Relaxed crystal structures

IrHS2 (Pnnm), relaxed in r2SCAN:
{"group": "Pnnm", "cell": {"a": 5.182, "b": 5.716, "c": 3.64}, "sites": [["Ir", "2a", 0, 0, 0], ["H", "2c", 0, 0.5, 0], ["S", "4g", 0.2575, 0.3468, 0]]}

CaHfS2 (P63/mmc), relaxed in r2SCAN:
{"group": "P6_3/mmc", "cell": {"a": 3.65, "c": 13.305}, "sites": [["Ca", "2a", 0, 0, 0], ["Hf", "2c", "1/3", "2/3", 0.25], ["S", "4f", "1/3", "2/3", 0.6322]]}

CaHfS2 (P63/mmc), relaxed in r2SCAN:
{"group": "P6_3/mmc", "cell": {"a": 3.606, "c": 13.855}, "sites": [["Ca", "2a", 0, 0, 0], ["Hf", "2b", 0, 0, 0.25], ["S", "4f", "1/3", "2/3", 0.1335]]}

LuInS2 (R-3m), relaxed in r2SCAN:
{"group": "R-3m", "cell": {"a": 3.888, "c": 22.529}, "sites": [["In", "3a", 0, 0, 0], ["Lu", "3b", 0, 0, 0.5], ["S", "6c", 0, 0, 0.2324]]}

TlScS2 (P-3m1), relaxed in r2SCAN:
{"group": "P-3m1", "cell": {"a": 3.777, "c": 7.625}, "sites": [["Sc", "1a", 0, 0, 0], ["Tl", "1b", 0, 0, 0.5], ["S", "2d", "1/3", "2/3", 0.1864]]}

TlLuS2 (P-3m1), relaxed in r2SCAN:
{"group": "P-3m1", "cell": {"a": 3.908, "c": 7.668}, "sites": [["Lu", "1a", 0, 0, 0], ["Tl", "1b", 0, 0, 0.5], ["S", "2d", "1/3", "2/3", 0.1921]]}

TlYS2 (P63/mmc), relaxed in r2SCAN:
{"group": "P6_3/mmc", "cell": {"a": 3.994, "c": 15.352}, "sites": [["Y", "2a", 0, 0, 0], ["Tl", "2b", 0, 0, 0.25], ["S", "4f", "1/3", "2/3", 0.0982]]}
